Relaxed crystal structures

PdSe2I (Pmma), relaxed in r2SCAN:
{"group": "Pmma", "cell": {"a": 11.007, "b": 3.851, "c": 4.765}, "sites": [["Pd", "2a", 0, 0, 0], ["Se", "4j", 0.0685, 0.5, 0.309], ["I", "2e", 0.25, 0, 0.8317]]}

AuTe2I (Pmma), relaxed in r2SCAN:
{"group": "Pmma", "cell": {"a": 12.983, "b": 4.094, "c": 4.809}, "sites": [["Au", "2a", 0, 0, 0], ["Te", "4j", 0.0791, 0.5, 0.3027], ["I", "2e", 0.25, 0, 0.7712]]}

PtBi2I (Pmma), relaxed in r2SCAN:
{"group": "Pmma", "cell": {"a": 9.657, "b": 4.176, "c": 6.015}, "sites": [["Pt", "2a", 0, 0, 0], ["Bi", "4j", 0.0857, 0.5, 0.278], ["I", "2e", 0.25, 0, 0.7897]]}

PtBi2I (R-3m), no spin, relaxed in r2SCAN:
{"group": "R-3m", "cell": {"a": 4.259, "c": 23.426}, "sites": [["Pt", "3a", 0, 0, 0], ["I", "3b", 0, 0, 0.5], ["Bi", "6c", 0, 0, 0.2776]]}

PtPb2I (R-3m), relaxed in r2SCAN:
{"group": "R-3m", "cell": {"a": 4.098, "c": 24.631}, "sites": [["Pt", "3a", 0, 0, 0], ["I", "3b", 0, 0, 0.5], ["Pb", "6c", 0, 0, 0.27]]}

AuBi2I (R-3m), no spin, relaxed in r2SCAN:
{"group": "R-3m", "cell": {"a": 4.484, "c": 22.54}, "sites": [["Au", "3a", 0, 0, 0], ["I", "3b", 0, 0, 0.5], ["Bi", "6c", 0, 0, 0.2791]]}

AuBi2I (R-3m), relaxed in r2SCAN:
{"group": "R-3m", "cell": {"a": 4.484, "c": 22.54}, "sites": [["Au", "3a", 0, 0, 0], ["I", "3b", 0, 0, 0.5], ["Bi", "6c", 0, 0, 0.2791]]}

Au2BiI (P3m1), relaxed in r2SCAN:
{"group": "P3m1", "cell": {"a": 4.566, "c": 6.928}, "sites": [["Bi", "1a", 0, 0, 0.235], ["Au", "1b", "1/3", "2/3", -0.0257], ["Au", "1c", "2/3", "1/3", 0.0727], ["I", "1b", "1/3", "2/3", 0.5786]]}

AuBi2I (P-3m1), relaxed in r2SCAN:
{"group": "P-3m1", "cell": {"a": 4.629, "c": 7.278}, "sites": [["Au", "1a", 0, 0, 0], ["I", "1b", 0, 0, 0.5], ["Bi", "2d", "1/3", "2/3", 0.1535]]}

AuHg2I (P6/mmm), relaxed in r2SCAN:
{"group": "P6/mmm", "cell": {"a": 5.013, "c": 5.808}, "sites": [["Au", "1a", 0, 0, 0], ["Hg", "2c", "1/3", "2/3", 0], ["I", "1b", 0, 0, 0.5]]}

AuBi2I (P63/mmc), relaxed in r2SCAN:
{"group": "P6_3/mmc", "cell": {"a": 4.612, "c": 14.652}, "sites": [["Au", "2a", 0, 0, 0], ["I", "2b", 0, 0, 0.25], ["Bi", "4f", "1/3", "2/3", 0.077]]}
